Relaxed crystal structures

PbGeO4 (I41/a), relaxed in r2SCAN:
{"group": "I4_1/a", "origin": 2, "cell": {"a": 4.914, "c": 11.229}, "sites": [["Ge", "4a", 0, 0.25, 0.125], ["Pb", "4b", 0, 0.25, 0.625], ["O", "16f", 0.1757, 0.9921, 0.2049]]}

Rb7Pb4O12 (P-1), relaxed in r2SCAN:
{"group": "P-1", "cell": {"a": 13.079, "b": 13.496, "c": 6.049, "alpha": 92.06, "beta": 89.36, "gamma": 111.1}, "sites": [["Pb", "2i", 0.7917, 0.0428, 0.2514], ["Pb", "2i", 0.715, 0.9585, 0.7422], ["Pb", "2i", 0.2917, 0.5365, 0.2731], ["Pb", "2i", 0.1985, 0.4484, 0.769], ["O", "2i", 0.9248, 0.1717, 0.3344], ["O", "2i", 0.5936, 0.8145, 0.8453], ["O", "2i", 0.4349, 0.6626, 0.3186], ["O", "2i", 0.0668, 0.313, 0.8233], ["O", "2i", 0.8054, 0.9237, 0.0134], ["O", "2i", 0.7163, 0.0839, -0.0372], ["O", "2i", 0.8225, 0.9347, 0.5044], ["O", "2i", 0.6521, 0.0167, 0.4676], ["O", "2i", 0.3181, 0.4347, 0.0094], ["O", "2i", 0.1834, 0.5596, 0.0247], ["O", "2i", 0.3056, 0.4226, 0.5106], ["O", "2i", 0.1639, 0.5381, 0.5081], ["Rb", "2i", 0.0099, 0.1018, 0.7375], ["Rb", "2i", 0.8471, 0.2739, 0.7101], ["Rb", "2i", 0.4609, 0.8717, 0.2348], ["Rb", "2i", 0.6559, 0.7358, 0.2553], ["Rb", "2i", 0.4963, 0.5898, 0.7492], ["Rb", "2i", 0.9802, 0.3946, 0.2233], ["Rb", "2i", 0.1522, 0.2447, 0.2387]]}

PbGeO4 (Pbcn), relaxed in r2SCAN:
{"group": "Pbcn", "cell": {"a": 4.73, "b": 11.863, "c": 4.919}, "sites": [["Pb", "4c", 0, 0.1666, 0.25], ["Ge", "4c", 0, 0.4335, 0.25], ["O", "8d", 0.22, 0.4547, 0.5636], ["O", "8d", 0.2219, 0.3187, 0.1034]]}

PbSnO4 (Pbcn), relaxed in r2SCAN:
{"group": "Pbcn", "cell": {"a": 4.717, "b": 12.522, "c": 5.261}, "sites": [["Pb", "4c", 0, 0.1721, 0.25], ["Sn", "4c", 0, 0.4313, 0.25], ["O", "8d", 0.2363, 0.449, 0.5754], ["O", "8d", 0.2305, 0.3112, 0.0899]]}

Pb3HfO8 (P-421m), relaxed in r2SCAN:
{"group": "P-42_1m", "cell": {"a": 4.939, "c": 13.462}, "sites": [["Hf", "2c", 0, 0.5, 0.1864], ["Pb", "2c", 0, 0.5, 0.4359], ["Pb", "2c", 0, 0.5, 0.6903], ["Pb", "2c", 0, 0.5, 0.9373], ["O", "4e", 0.2991, 0.7991, 0.1862], ["O", "4e", 0.3066, 0.8066, 0.4366], ["O", "4e", 0.3097, 0.8097, 0.6937], ["O", "4e", 0.3092, 0.8092, 0.9336]]}

Pb3HfO8 (P2/c), relaxed in r2SCAN:
{"group": "P2/c", "cell": {"a": 9.997, "b": 5.914, "c": 5.41, "beta": 90.15}, "sites": [["Hf", "2e", 0, 0.1679, 0.25], ["Pb", "4g", 0.2462, 0.6781, 0.247], ["Pb", "2f", 0.5, 0.1815, 0.25], ["O", "4g", 0.1068, 0.1033, 0.928], ["O", "4g", 0.1328, 0.3863, 0.4088], ["O", "4g", 0.3802, 0.0924, 0.5696], ["O", "4g", 0.3663, 0.4077, 0.066]]}

Pb3HfO8 (P2), relaxed in r2SCAN:
{"group": "P2", "cell": {"a": 5.019, "b": 5.9, "c": 5.392, "beta": 89.79}, "sites": [["Hf", "1a", 0, 0.175, 0], ["Pb", "1b", 0, 0.8114, 0.5], ["Pb", "1c", 0.5, 0.6709, 0], ["Pb", "1d", 0.5, 0.3064, 0.5], ["O", "2e", 0.2661, 0.3827, 0.1696], ["O", "2e", 0.2673, 0.5838, 0.6772], ["O", "2e", 0.2241, 0.0906, 0.6877], ["O", "2e", 0.2242, 0.8974, 0.1713]]}
